Relaxed structures from a DFT study of B in place of Al paired with O in place of N at the 180° domain wall on (11-20) in wurtzite AlN

They can include metastable forms and reference structures, such as a clean host or a free molecule. Learned potentials proposed many of the starting structures, and made any amorphous part.

The defect with the wall at one place (Al119BN119O, charge +1), relaxed in r2SCAN+rVV10:
240
Lattice="9.9454 0 0 0 10.7515 0 -0.0003 2.6871 23.3518" pbc="T T T"
N 2.8 2.974 0.816
Al 4.716 2.987 0.825
N 7.771 2.972 0.813
Al 9.687 2.988 0.825
Al 2.228 4.738 0.822
Al 7.202 4.737 0.821
N 0.312 4.753 0.807
N 5.286 4.752 0.811
N 7.773 8.346 0.809
N 2.8 8.35 0.812
Al 4.717 8.364 0.822
Al 9.688 8.362 0.817
N 0.31 10.128 0.803
Al 2.226 10.113 0.822
N 5.289 10.128 0.808
Al 7.205 10.111 0.818
N 2.808 0.278 2.346
Al 4.7 0.277 2.343
N 7.781 0.277 2.344
Al 9.671 0.277 2.341
N 0.322 2.063 2.345
Al 2.213 2.065 2.345
N 5.294 2.063 2.347
Al 7.185 2.064 2.344
N 2.808 5.654 2.348
Al 4.699 5.653 2.345
N 7.781 5.654 2.347
Al 9.672 5.653 2.344
N 0.322 7.44 2.341
Al 2.213 7.441 2.343
N 5.295 7.44 2.344
Al 7.186 7.44 2.342
N 2.801 2.958 3.9
Al 4.698 2.96 3.9
N 7.773 2.957 3.898
Al 9.671 2.96 3.898
N 0.314 4.753 3.896
Al 2.212 4.75 3.899
N 5.287 4.753 3.897
Al 7.185 4.75 3.898
N 2.801 8.333 3.899
Al 4.699 8.336 3.899
N 7.774 8.333 3.897
Al 9.671 8.336 3.897
N 0.314 10.128 3.893
Al 2.212 10.126 3.897
N 5.287 10.128 3.895
Al 7.185 10.125 3.896
N 0.316 2.055 5.447
N 0.315 7.431 5.447
N 5.288 7.432 5.449
N 7.774 11.023 5.449
Al 2.207 2.058 5.453
N 5.287 2.056 5.45
Al 7.178 2.057 5.451
N 2.802 5.647 5.452
Al 4.693 5.646 5.454
N 7.774 5.647 5.451
Al 9.666 5.645 5.453
Al 2.207 7.433 5.452
Al 7.179 7.433 5.451
N 2.802 11.023 5.45
Al 4.693 11.021 5.452
Al 9.666 11.02 5.45
N 2.787 2.96 6.987
Al 4.702 2.972 6.977
N 7.76 2.961 6.982
Al 9.675 2.972 6.972
N 0.301 4.736 6.983
Al 2.217 4.725 6.976
N 5.273 4.737 6.984
Al 7.189 4.725 6.975
N 2.788 8.335 6.985
Al 4.703 8.348 6.976
N 7.761 8.336 6.984
Al 9.676 8.346 6.975
N 0.302 10.11 6.978
Al 2.218 10.1 6.974
N 5.273 10.112 6.981
Al 7.189 10.1 6.972
Al 2.886 2.032 8.618
N 4.8 2.045 8.618
Al 7.857 2.032 8.611
N 9.773 2.041 8.609
N 2.314 5.644 8.621
N 7.288 5.643 8.619
Al 0.399 5.654 8.619
Al 5.373 5.657 8.618
Al 2.887 7.409 8.617
N 4.802 7.421 8.616
Al 7.859 7.407 8.615
N 9.774 7.417 8.615
Al 0.398 11.028 8.612
N 2.313 11.02 8.618
Al 5.372 11.032 8.616
N 7.287 11.02 8.615
Al 0.413 2.944 10.127
N 7.271 2.949 10.146
Al 5.38 2.95 10.141
Al 2.899 4.737 10.141
Al 7.87 4.734 10.139
Al 0.413 8.316 10.14
Al 5.386 8.325 10.14
Al 2.898 10.111 10.138
N 4.788 10.111 10.149
Al 7.869 10.107 10.133
N 9.76 10.101 10.141
N 2.303 2.95 10.156
N 4.789 4.737 10.153
N 9.762 4.729 10.154
N 2.304 8.324 10.153
N 7.277 8.322 10.151
Al 2.888 2.046 11.703
Al 7.859 2.041 11.682
N 9.76 2.037 11.679
N 4.785 2.053 11.708
Al 0.41 5.621 11.702
N 2.307 5.629 11.71
Al 5.384 5.636 11.697
N 7.283 5.628 11.706
Al 2.898 7.426 11.699
N 4.796 7.428 11.703
Al 7.87 7.419 11.695
N 9.769 7.409 11.704
Al 0.405 10.993 11.683
N 2.301 11.008 11.702
Al 5.377 11.009 11.695
N 7.276 11.002 11.696
Al 0.397 2.933 13.205
N 7.272 2.94 13.245
Al 7.863 4.732 13.249
Al 5.387 8.321 13.25
Al 2.892 10.121 13.247
Al 7.863 10.1 13.236
N 9.764 10.081 13.24
N 2.277 2.947 13.273
Al 5.365 2.947 13.253
Al 2.903 4.74 13.251
N 4.8 4.74 13.26
N 9.763 4.706 13.275
Al 0.415 8.288 13.253
N 2.312 8.324 13.26
N 7.287 8.309 13.258
N 4.79 10.117 13.258
O 9.684 1.929 14.592
Al 7.855 2.037 14.766
Al 2.828 2.079 14.836
N 4.738 2.071 14.827
Al 0.446 5.57 14.821
N 2.325 5.635 14.81
Al 5.4 5.63 14.811
N 7.319 5.613 14.83
Al 2.913 7.432 14.803
N 4.812 7.422 14.809
Al 7.884 7.415 14.807
N 9.786 7.373 14.828
Al 0.402 10.981 14.765
N 2.282 11.037 14.808
Al 5.371 11.025 14.798
N 7.277 11.014 14.79
N 7.299 2.936 16.311
Al 5.401 2.956 16.347
Al 0.429 8.333 16.345
Al 5.403 8.335 16.349
N 7.301 8.336 16.348
Al 7.874 10.128 16.343
N 9.774 10.146 16.332
N 2.094 3.002 16.423
N 9.891 4.532 16.42
N 4.786 4.731 16.361
Al 7.925 4.692 16.362
Al 2.892 4.774 16.368
N 2.326 8.341 16.351
Al 2.914 10.131 16.35
N 4.811 10.13 16.354
B 0.615 3.197 16.761
N 9.893 2.232 17.741
Al 0.455 11.077 17.848
Al 2.896 2.07 17.931
N 4.79 2.081 17.889
Al 7.928 2.104 17.858
Al 5.412 5.645 17.901
N 7.325 5.632 17.882
Al 0.452 5.657 17.946
N 2.336 5.665 17.919
N 4.826 7.438 17.901
Al 7.888 7.438 17.898
N 9.788 7.432 17.889
Al 2.928 7.456 17.91
N 2.334 11.038 17.894
Al 5.41 11.042 17.898
N 7.328 11.065 17.886
Al 5.414 2.968 19.446
N 7.325 2.963 19.421
N 7.313 8.349 19.441
Al 0.432 8.366 19.439
N 2.33 8.353 19.449
N 4.825 10.142 19.442
Al 7.897 10.148 19.44
N 9.797 10.182 19.405
Al 0.454 3.008 19.472
N 2.337 2.98 19.467
Al 2.939 4.77 19.472
N 4.833 4.76 19.454
Al 7.894 4.763 19.461
N 9.792 4.776 19.473
Al 5.412 8.347 19.452
Al 2.926 10.139 19.453
Al 0.439 5.679 21.027
N 2.329 5.668 21.007
Al 5.411 5.664 21.017
N 7.301 5.664 20.999
N 4.814 7.45 20.997
Al 2.923 7.454 21.013
Al 7.895 7.453 21.008
N 9.787 7.465 20.989
Al 0.441 11.04 20.996
N 2.33 11.04 20.996
Al 5.411 11.034 21.009
N 7.302 11.035 20.991
Al 2.932 12.822 21.021
N 4.822 12.822 20.993
Al 7.892 12.819 20.999
N 9.785 12.825 20.971
Al 0.417 2.991 22.527
N 2.332 2.976 22.533
Al 5.396 2.99 22.531
N 7.312 2.973 22.523
Al 2.906 4.741 22.538
Al 7.878 4.74 22.533
N 4.821 4.753 22.533
N 9.793 4.756 22.532
Al 0.419 8.373 22.532
N 2.333 8.355 22.534
Al 5.391 8.366 22.534
N 7.306 8.352 22.531
Al 2.905 10.117 22.533
N 4.821 10.13 22.529
Al 7.877 10.116 22.527
N 9.793 10.137 22.518

The defect with the wall at one place (Al119BN119O, charge +1), relaxed in r2SCAN+rVV10:
240
Lattice="9.9454 0 0 0 10.7515 0 -0.0003 2.6871 23.3518" pbc="T T T"
N 2.813 2.957 0.821
Al 4.729 2.969 0.822
N 7.787 2.957 0.824
Al 9.702 2.965 0.818
N 0.328 4.73 0.815
Al 2.244 4.721 0.817
N 5.301 4.733 0.824
Al 7.215 4.721 0.824
N 2.812 8.332 0.825
Al 4.728 8.345 0.824
N 7.786 8.332 0.827
Al 9.701 8.343 0.825
N 0.326 10.106 0.821
Al 2.241 10.096 0.821
N 5.299 10.109 0.822
Al 7.214 10.097 0.823
N 0.34 2.038 2.348
Al 2.231 2.044 2.339
Al 7.203 2.047 2.344
Al 4.72 5.639 2.347
Al 9.688 5.633 2.333
Al 2.23 7.422 2.345
Al 7.201 7.425 2.347
Al 4.715 11.013 2.346
Al 9.687 11.004 2.346
N 5.312 2.048 2.355
N 2.829 5.637 2.352
N 7.797 5.638 2.363
N 0.338 7.418 2.36
N 5.311 7.425 2.359
N 2.823 11.01 2.357
N 7.797 11.012 2.36
N 2.825 2.939 3.902
Al 4.723 2.946 3.901
N 7.799 2.945 3.908
Al 9.696 2.93 3.89
N 0.341 4.726 3.885
Al 2.241 4.73 3.888
N 5.315 4.741 3.914
Al 7.212 4.734 3.909
N 2.818 8.316 3.912
Al 4.716 8.324 3.903
N 7.793 8.318 3.916
Al 9.691 8.309 3.909
N 0.332 10.098 3.91
Al 2.23 10.108 3.901
N 5.304 10.116 3.909
Al 7.202 10.114 3.905
N 0.336 2.018 5.446
Al 2.237 2.037 5.442
Al 9.704 5.622 5.411
N 5.311 2.054 5.464
Al 7.209 2.058 5.453
N 2.829 5.628 5.451
Al 4.735 5.635 5.46
N 7.823 5.635 5.479
N 0.338 7.395 5.481
Al 2.237 7.42 5.455
N 5.3 7.429 5.466
Al 7.198 7.429 5.457
N 2.814 10.997 5.464
Al 4.714 11.009 5.456
N 7.788 11.012 5.466
Al 9.686 10.976 5.459
O 0.416 4.618 6.799
Al 9.698 2.918 6.971
N 2.824 2.951 6.996
Al 4.73 2.962 7.004
N 7.818 2.974 7.014
Al 2.245 4.725 6.972
N 5.362 4.759 7.033
Al 7.273 4.767 7.042
N 2.782 8.301 7.036
Al 4.7 8.318 7.017
N 7.775 8.323 7.016
Al 9.654 8.258 7.027
N 0.315 10.061 7.034
Al 2.216 10.103 7.013
N 5.288 10.11 7.015
Al 7.187 10.121 7.009
N 0.326 2.083 8.538
Al 2.226 2.065 8.549
N 2.801 5.624 8.517
N 5.289 2.066 8.56
Al 7.187 2.067 8.556
Al 4.699 5.645 8.552
N 8.007 5.69 8.628
N 0.209 7.219 8.625
Al 2.175 7.381 8.568
N 5.314 7.42 8.567
Al 7.208 7.462 8.574
N 2.799 11.024 8.554
Al 4.697 11.023 8.555
N 7.774 11.03 8.557
Al 9.671 11.021 8.551
B 9.486 5.884 8.965
N 0.207 4.92 9.946
N 2.772 3.002 10.092
Al 4.691 2.979 10.103
N 7.766 2.975 10.1
Al 9.645 3.014 10.053
Al 2.172 4.793 10.063
N 5.31 4.769 10.095
Al 7.204 4.759 10.136
N 2.775 8.321 10.088
Al 4.688 8.334 10.107
N 7.764 8.354 10.125
N 0.312 10.12 10.095
Al 2.212 10.127 10.103
N 5.274 10.127 10.107
Al 7.172 10.145 10.115
Al 9.648 8.345 10.151
N 0.302 2.119 11.61
Al 2.203 2.085 11.646
N 5.274 2.079 11.648
N 2.775 5.651 11.627
N 2.787 11.038 11.646
Al 9.668 11.054 11.645
Al 7.174 2.077 11.659
Al 4.686 5.656 11.652
N 7.762 5.668 11.673
Al 9.646 5.696 11.677
N 5.267 7.449 11.66
N 0.308 7.464 11.678
Al 2.205 7.452 11.666
Al 7.161 7.459 11.677
Al 4.687 11.035 11.657
N 7.77 11.042 11.655
N 2.797 2.972 13.197
Al 4.688 2.971 13.215
N 7.769 2.977 13.202
Al 9.659 2.977 13.202
N 0.315 4.763 13.177
Al 2.208 4.757 13.204
N 5.277 4.76 13.199
Al 7.168 4.759 13.227
N 2.799 8.353 13.204
Al 4.689 8.353 13.222
N 7.77 8.356 13.213
Al 9.66 8.367 13.232
Al 2.204 10.142 13.214
N 5.286 10.138 13.203
Al 7.177 10.143 13.219
N 0.313 10.154 13.195
N 0.307 2.074 14.723
Al 2.223 2.053 14.733
N 5.279 2.068 14.735
Al 7.194 2.054 14.738
N 2.788 5.662 14.729
Al 4.704 5.679 14.737
N 7.767 5.665 14.739
Al 9.683 5.679 14.733
N 0.306 7.445 14.738
Al 2.222 7.429 14.739
N 5.278 7.442 14.739
Al 7.194 7.429 14.744
N 2.793 11.04 14.737
N 7.766 11.043 14.74
Al 4.708 11.055 14.74
Al 9.68 11.061 14.737
Al 0.412 2.986 16.375
N 2.327 2.971 16.367
Al 5.383 2.988 16.38
N 7.3 2.975 16.37
Al 2.895 4.736 16.375
Al 7.873 4.737 16.379
N 4.811 4.752 16.366
N 9.79 4.752 16.361
N 2.328 8.348 16.371
Al 0.412 8.364 16.383
Al 5.383 8.364 16.383
N 7.3 8.35 16.374
Al 2.898 10.113 16.379
N 4.813 10.128 16.369
Al 7.871 10.114 16.38
N 9.788 10.129 16.365
Al 2.914 2.064 17.9
N 4.805 2.064 17.902
Al 7.886 2.065 17.901
N 9.778 2.064 17.898
Al 0.428 5.653 17.899
N 2.319 5.653 17.902
Al 5.4 5.653 17.9
N 7.292 5.654 17.904
Al 2.915 7.44 17.901
N 4.805 7.439 17.904
Al 7.887 7.441 17.903
N 9.778 7.439 17.903
Al 0.428 11.029 17.901
N 2.319 11.03 17.905
Al 5.401 11.029 17.902
N 7.292 11.03 17.905
Al 0.428 2.96 19.454
N 2.326 2.957 19.455
Al 5.401 2.96 19.456
N 7.299 2.958 19.456
Al 2.915 4.75 19.454
N 4.813 4.753 19.453
Al 7.887 4.75 19.455
N 9.785 4.752 19.451
Al 0.429 8.336 19.456
N 2.326 8.333 19.456
Al 5.402 8.336 19.458
N 7.299 8.334 19.458
Al 2.915 10.126 19.456
N 4.813 10.129 19.455
Al 7.888 10.126 19.457
N 9.785 10.129 19.454
Al 0.434 5.645 21.008
N 2.325 5.647 21.007
Al 5.407 5.646 21.01
N 7.298 5.647 21.008
Al 2.921 7.433 21.009
N 4.812 7.432 21.008
Al 7.893 7.434 21.011
N 9.784 7.431 21.005
Al 0.434 11.021 21.011
N 2.325 11.023 21.009
Al 5.407 11.022 21.011
N 7.298 11.023 21.01
Al 2.92 12.809 21.009
N 4.812 12.808 21.007
Al 7.893 12.809 21.01
N 9.784 12.807 21.005
Al 0.424 2.97 22.533
N 2.339 2.96 22.542
Al 5.397 2.972 22.534
N 7.312 2.96 22.543
Al 2.911 4.724 22.53
N 4.827 4.736 22.539
Al 7.882 4.724 22.532
N 9.798 4.734 22.536
Al 0.425 8.347 22.53
N 2.34 8.337 22.54
Al 5.398 8.348 22.535
N 7.313 8.336 22.545
Al 2.911 10.101 22.532
N 4.827 10.112 22.541
Al 7.883 10.1 22.534
N 9.799 10.111 22.541

The defect with the wall at one place (Al119BN119O, charge +1), relaxed in r2SCAN+rVV10:
240
Lattice="9.9454 0 0 0 10.7515 0 -0.0003 2.6871 23.3518" pbc="T T T"
N 2.794 2.962 0.819
Al 4.71 2.976 0.822
N 7.767 2.962 0.818
Al 9.682 2.975 0.822
N 0.307 4.74 0.814
Al 2.223 4.726 0.82
N 5.281 4.74 0.815
Al 7.196 4.726 0.819
N 2.794 8.338 0.818
N 7.766 8.337 0.816
Al 4.71 8.352 0.821
Al 9.682 8.35 0.819
N 0.307 10.115 0.814
Al 2.223 10.102 0.821
N 5.28 10.116 0.816
Al 7.196 10.102 0.819
Al 2.207 2.053 2.344
Al 7.18 2.053 2.343
Al 4.693 5.642 2.343
Al 9.666 5.64 2.343
N 0.316 7.426 2.347
Al 2.207 7.429 2.342
N 5.288 7.428 2.35
Al 7.18 7.428 2.34
Al 4.693 11.018 2.343
Al 9.665 11.017 2.341
N 0.315 2.051 2.351
N 5.288 2.053 2.351
N 2.802 5.643 2.353
N 7.775 5.642 2.352
N 2.802 11.019 2.354
N 7.774 11.018 2.351
N 2.794 2.946 3.906
N 7.768 2.946 3.906
Al 9.665 2.947 3.9
Al 4.692 2.95 3.898
N 0.309 4.739 3.903
Al 2.206 4.739 3.897
N 5.281 4.742 3.902
Al 7.179 4.738 3.897
N 2.794 8.323 3.904
Al 4.691 8.325 3.897
N 7.767 8.322 3.902
Al 9.665 8.322 3.894
N 0.308 10.115 3.898
Al 2.206 10.115 3.898
N 5.279 10.118 3.903
Al 7.177 10.114 3.894
N 0.309 7.414 5.449
Al 7.172 7.421 5.449
Al 9.656 11.007 5.443
N 0.307 2.041 5.46
Al 2.2 2.049 5.454
N 5.282 2.047 5.456
Al 7.172 2.046 5.453
N 2.796 5.636 5.457
Al 4.687 5.636 5.452
N 7.77 5.635 5.457
Al 9.661 5.627 5.455
Al 2.199 7.422 5.45
N 5.281 7.423 5.454
N 2.795 11.014 5.46
Al 4.685 11.014 5.452
N 7.765 11.011 5.455
N 2.784 2.949 6.993
N 7.754 2.947 6.995
Al 4.7 2.967 6.976
Al 9.667 2.952 6.984
N 0.299 4.712 6.991
Al 2.216 4.716 6.978
N 5.269 4.731 6.989
Al 7.184 4.713 6.976
N 2.778 8.328 6.988
Al 4.692 8.337 6.975
N 7.751 8.326 6.986
Al 9.666 8.326 6.967
N 0.297 10.092 6.97
Al 2.212 10.089 6.975
N 5.256 10.104 6.992
Al 7.171 10.088 6.969
Al 2.889 2.031 8.621
N 4.804 2.044 8.624
Al 7.84 2.026 8.622
N 9.754 2.013 8.645
Al 0.397 5.617 8.626
N 2.312 5.642 8.624
N 7.289 5.626 8.625
Al 5.372 5.652 8.621
Al 2.876 7.411 8.618
N 4.792 7.419 8.624
Al 7.848 7.391 8.608
N 9.765 7.38 8.605
Al 0.378 11.02 8.578
N 2.272 11.022 8.64
Al 5.349 11.027 8.622
N 7.269 11.014 8.613
O 9.67 9.982 9.923
Al 2.911 4.742 10.142
Al 0.4 8.293 10.103
Al 5.368 8.338 10.139
N 7.267 8.328 10.136
Al 7.851 10.096 10.106
Al 0.444 2.885 10.162
Al 5.397 2.944 10.153
N 7.306 2.929 10.18
N 2.316 2.951 10.154
N 4.803 4.73 10.155
Al 7.881 4.724 10.15
N 9.776 4.681 10.176
N 2.273 8.352 10.152
Al 2.826 10.139 10.176
N 4.729 10.129 10.171
N 4.782 2.043 11.705
Al 7.921 2.003 11.708
Al 2.888 2.086 11.713
Al 0.426 5.646 11.692
Al 5.399 5.647 11.695
N 7.297 5.648 11.694
N 2.322 5.652 11.695
Al 2.911 7.442 11.695
N 4.807 7.442 11.698
Al 7.87 7.439 11.689
N 9.771 7.459 11.675
Al 5.398 11.019 11.691
N 7.296 10.998 11.654
N 9.887 1.843 11.765
N 2.09 11.065 11.767
B 0.612 11.261 12.106
N 9.891 10.295 13.084
N 7.322 2.944 13.227
Al 5.41 2.956 13.244
N 4.824 4.75 13.246
N 9.786 4.743 13.234
Al 7.886 4.75 13.241
Al 0.453 8.389 13.191
N 2.332 8.35 13.238
Al 5.407 8.353 13.241
N 7.326 8.376 13.231
N 4.788 10.143 13.233
Al 7.926 10.167 13.201
Al 0.45 2.969 13.289
N 2.333 2.977 13.264
Al 2.926 4.768 13.253
Al 2.894 10.134 13.274
N 9.797 7.494 14.748
Al 2.938 2.082 14.817
N 4.832 2.071 14.798
Al 7.893 2.075 14.806
N 9.791 2.087 14.817
Al 0.431 5.677 14.785
N 2.329 5.666 14.793
Al 5.412 5.658 14.797
N 7.312 5.662 14.784
Al 2.925 7.452 14.799
N 4.825 7.453 14.786
Al 7.896 7.46 14.786
N 2.337 11.043 14.812
Al 5.413 11.03 14.792
N 7.324 11.026 14.765
Al 0.453 11.071 14.818
N 7.305 2.973 16.345
N 4.819 4.764 16.343
Al 7.893 4.768 16.349
N 9.791 4.781 16.336
Al 0.438 8.349 16.337
N 2.335 8.348 16.342
Al 5.409 8.342 16.35
N 7.307 8.343 16.338
N 4.827 10.137 16.339
Al 7.889 10.134 16.34
N 9.789 10.14 16.318
Al 0.437 2.989 16.367
N 2.334 2.976 16.353
Al 5.408 2.973 16.357
Al 2.92 4.769 16.353
Al 2.93 10.137 16.362
Al 2.919 2.074 17.91
N 4.816 2.071 17.898
Al 7.89 2.074 17.904
N 9.789 2.076 17.898
Al 0.431 5.663 17.903
N 2.329 5.659 17.899
Al 5.403 5.656 17.905
N 7.302 5.657 17.896
Al 2.918 7.449 17.904
N 4.816 7.449 17.894
Al 7.89 7.449 17.899
N 9.789 7.455 17.884
Al 0.43 11.034 17.898
N 2.328 11.032 17.899
Al 5.407 11.032 17.903
N 7.306 11.031 17.887
N 4.812 4.758 19.45
N 9.785 4.761 19.446
Al 0.428 8.343 19.449
N 7.3 8.34 19.448
N 4.814 10.134 19.447
Al 7.887 10.132 19.448
N 9.785 10.135 19.441
Al 0.428 2.968 19.458
N 2.326 2.966 19.455
Al 5.401 2.966 19.456
N 7.299 2.964 19.451
Al 2.914 4.758 19.455
Al 7.887 4.757 19.453
N 2.326 8.341 19.451
Al 5.401 8.341 19.453
Al 2.915 10.133 19.455
Al 0.428 5.654 21.01
N 2.318 5.654 21.003
Al 5.401 5.653 21.011
N 7.292 5.653 21.002
Al 2.914 7.439 21.01
N 4.805 7.439 20.999
Al 7.887 7.439 21.008
N 9.778 7.44 20.996
Al 0.427 11.028 21.007
N 2.318 11.029 21.003
Al 5.401 11.028 21.01
N 7.292 11.028 20.998
Al 2.914 12.815 21.012
N 4.805 12.814 21.002
Al 7.887 12.815 21.01
N 9.777 12.815 21.001
Al 0.411 2.979 22.532
N 2.327 2.966 22.538
Al 5.384 2.98 22.533
N 7.299 2.965 22.537
Al 2.897 4.73 22.532
N 4.813 4.744 22.535
Al 7.87 4.73 22.531
N 9.786 4.744 22.534
N 2.327 8.341 22.537
N 7.3 8.341 22.535
Al 0.411 8.354 22.53
Al 5.384 8.355 22.532
Al 2.897 10.106 22.531
N 4.813 10.119 22.534
Al 7.87 10.105 22.528
N 9.785 10.119 22.53

The defect with the wall at one place (Al119BN119O, charge +1), relaxed in r2SCAN+rVV10:
240
Lattice="9.9454 0 0 0 10.7515 0 -0.0003 2.6871 23.3518" pbc="T T T"
N 2.796 2.963 0.819
Al 4.712 2.976 0.823
N 7.768 2.962 0.818
Al 9.684 2.975 0.821
N 0.309 4.739 0.814
Al 2.225 4.727 0.82
N 5.282 4.74 0.816
Al 7.198 4.726 0.82
N 2.796 8.338 0.817
N 7.768 8.337 0.816
Al 4.712 8.351 0.821
Al 9.684 8.35 0.818
N 0.309 10.114 0.814
Al 2.225 10.102 0.82
N 5.282 10.116 0.817
Al 7.197 10.102 0.82
Al 2.209 2.054 2.342
Al 7.182 2.053 2.342
Al 4.696 5.642 2.343
Al 9.669 5.64 2.342
N 0.318 7.426 2.346
Al 2.209 7.429 2.341
N 5.291 7.429 2.35
Al 7.182 7.428 2.34
Al 4.696 11.019 2.344
Al 9.668 11.017 2.339
N 0.318 2.051 2.351
N 5.291 2.053 2.352
N 2.805 5.643 2.352
N 7.778 5.642 2.352
N 2.805 11.019 2.352
N 7.777 11.018 2.352
N 2.798 2.948 3.904
N 7.772 2.947 3.905
Al 9.67 2.947 3.901
Al 4.697 2.95 3.902
N 0.313 4.738 3.901
Al 2.211 4.74 3.899
N 5.286 4.742 3.902
Al 7.184 4.74 3.9
N 2.798 8.324 3.902
Al 4.696 8.325 3.899
N 7.771 8.323 3.902
Al 9.669 8.321 3.896
N 0.312 10.114 3.895
Al 2.211 10.116 3.898
N 5.283 10.118 3.905
Al 7.181 10.115 3.897
Al 7.179 2.05 5.448
Al 2.208 2.051 5.447
Al 4.696 5.635 5.449
Al 9.668 5.627 5.449
Al 2.207 7.424 5.444
Al 7.179 7.423 5.445
Al 9.663 11.005 5.435
N 0.308 2.045 5.461
N 5.282 2.053 5.461
N 2.797 5.633 5.459
N 7.77 5.631 5.46
N 0.309 7.419 5.45
N 5.282 7.429 5.457
N 2.795 11.01 5.46
Al 4.692 11.013 5.452
N 7.765 11.007 5.458
N 2.799 2.949 7.01
Al 4.692 2.948 7.011
N 7.771 2.945 7.012
Al 9.66 2.939 7.011
N 0.315 4.72 7.01
Al 2.207 4.737 7.007
N 5.287 4.734 7.009
Al 7.178 4.733 7.008
N 2.795 8.326 7.006
Al 4.685 8.323 7.004
N 7.766 8.321 7.009
Al 9.656 8.304 6.997
N 0.309 10.092 6.989
Al 2.199 10.107 7
N 5.272 10.114 7.023
Al 7.163 10.106 6.999
Al 2.21 2.035 8.524
Al 7.186 2.028 8.53
N 2.789 5.645 8.544
Al 9.678 5.621 8.538
Al 4.705 5.651 8.53
N 0.299 7.389 8.528
Al 2.217 7.407 8.524
N 5.264 7.421 8.542
Al 7.179 7.395 8.527
Al 4.668 11.03 8.544
N 7.759 11.019 8.53
Al 9.654 11.018 8.471
N 0.292 2.013 8.555
N 5.272 2.038 8.552
N 7.763 5.63 8.551
N 2.749 11.018 8.552
O 9.693 9.982 9.981
Al 0.384 8.314 10.14
Al 7.843 10.085 10.136
Al 0.421 2.902 10.197
N 7.323 2.925 10.191
N 2.319 2.953 10.169
Al 5.384 2.958 10.184
Al 2.895 4.721 10.171
N 4.815 4.724 10.171
Al 7.863 4.704 10.181
N 9.78 4.676 10.194
N 7.277 8.339 10.159
N 2.276 8.361 10.173
Al 5.354 8.357 10.166
Al 2.804 10.13 10.2
N 4.73 10.119 10.203
N 4.773 2.038 11.707
Al 7.92 2.001 11.704
Al 2.884 2.081 11.706
Al 0.424 5.644 11.685
Al 5.397 5.647 11.689
N 2.314 5.656 11.693
N 7.288 5.65 11.695
Al 2.909 7.442 11.686
N 4.799 7.436 11.697
Al 7.868 7.436 11.686
N 9.761 7.45 11.68
Al 5.396 11.02 11.689
N 7.286 11.002 11.657
N 9.874 1.84 11.766
N 2.077 11.067 11.76
B 0.6 11.256 12.099
N 9.884 10.292 13.084
N 7.317 2.943 13.226
Al 5.405 2.957 13.246
N 4.818 4.75 13.244
Al 7.882 4.749 13.243
N 9.782 4.743 13.234
N 2.328 8.348 13.236
Al 0.449 8.386 13.193
Al 5.402 8.353 13.241
N 7.321 8.374 13.231
N 4.784 10.143 13.235
Al 7.919 10.165 13.203
Al 0.445 2.969 13.291
N 2.328 2.974 13.26
Al 2.921 4.767 13.252
Al 2.89 10.132 13.272
N 9.792 7.492 14.749
Al 2.933 2.081 14.815
N 4.827 2.07 14.798
Al 7.889 2.075 14.806
N 9.786 2.085 14.817
Al 0.427 5.676 14.784
N 2.325 5.665 14.791
Al 5.407 5.657 14.796
N 7.308 5.661 14.785
Al 2.92 7.451 14.797
N 4.82 7.451 14.785
Al 7.891 7.459 14.786
N 2.332 11.043 14.808
Al 5.408 11.029 14.792
N 7.32 11.026 14.765
Al 0.448 11.069 14.817
N 7.302 2.973 16.345
N 4.815 4.764 16.343
Al 7.889 4.767 16.349
N 9.788 4.779 16.335
Al 0.435 8.348 16.338
N 2.332 8.347 16.341
Al 5.406 8.341 16.349
N 7.303 8.343 16.338
N 4.823 10.136 16.34
Al 7.885 10.133 16.34
N 9.786 10.139 16.318
Al 0.433 2.987 16.367
N 2.33 2.975 16.352
Al 5.405 2.972 16.357
Al 2.917 4.768 16.352
Al 2.926 10.136 16.36
Al 2.916 2.073 17.909
N 4.814 2.071 17.898
Al 7.888 2.073 17.904
N 9.786 2.075 17.898
Al 0.429 5.662 17.903
N 2.326 5.658 17.899
Al 5.401 5.656 17.905
N 7.299 5.656 17.896
Al 2.916 7.448 17.903
N 4.813 7.448 17.894
Al 7.887 7.448 17.899
N 9.786 7.454 17.884
Al 0.427 11.034 17.898
N 2.325 11.031 17.898
Al 5.404 11.031 17.903
N 7.303 11.031 17.887
N 4.811 4.758 19.45
N 9.784 4.76 19.446
Al 0.427 8.342 19.449
N 7.298 8.34 19.448
N 4.812 10.134 19.447
Al 7.885 10.132 19.448
N 9.783 10.135 19.441
Al 0.427 2.967 19.457
N 2.324 2.965 19.454
Al 5.399 2.966 19.456
N 7.297 2.964 19.451
Al 2.913 4.757 19.454
Al 7.885 4.757 19.452
N 2.324 8.341 19.45
Al 5.4 8.341 19.453
Al 2.913 10.132 19.454
Al 0.427 5.653 21.009
N 2.318 5.653 21.003
Al 5.4 5.652 21.011
N 7.291 5.653 21.002
Al 2.914 7.439 21.009
N 4.805 7.439 21
Al 7.886 7.439 21.008
N 9.777 7.439 20.996
Al 0.427 11.028 21.007
N 2.318 11.029 21.002
Al 5.4 11.028 21.009
N 7.292 11.028 20.998
Al 2.914 12.815 21.012
N 4.805 12.814 21.002
Al 7.886 12.814 21.01
N 9.777 12.814 21
Al 0.412 2.979 22.532
N 2.328 2.966 22.538
Al 5.384 2.979 22.533
N 7.3 2.965 22.537
Al 2.898 4.731 22.532
N 4.814 4.744 22.535
Al 7.87 4.73 22.531
N 9.786 4.743 22.533
N 2.327 8.341 22.536
N 7.3 8.341 22.535
Al 0.412 8.354 22.53
Al 5.385 8.354 22.532
Al 2.898 10.106 22.531
N 4.814 10.119 22.534
Al 7.87 10.105 22.528
N 9.786 10.118 22.53
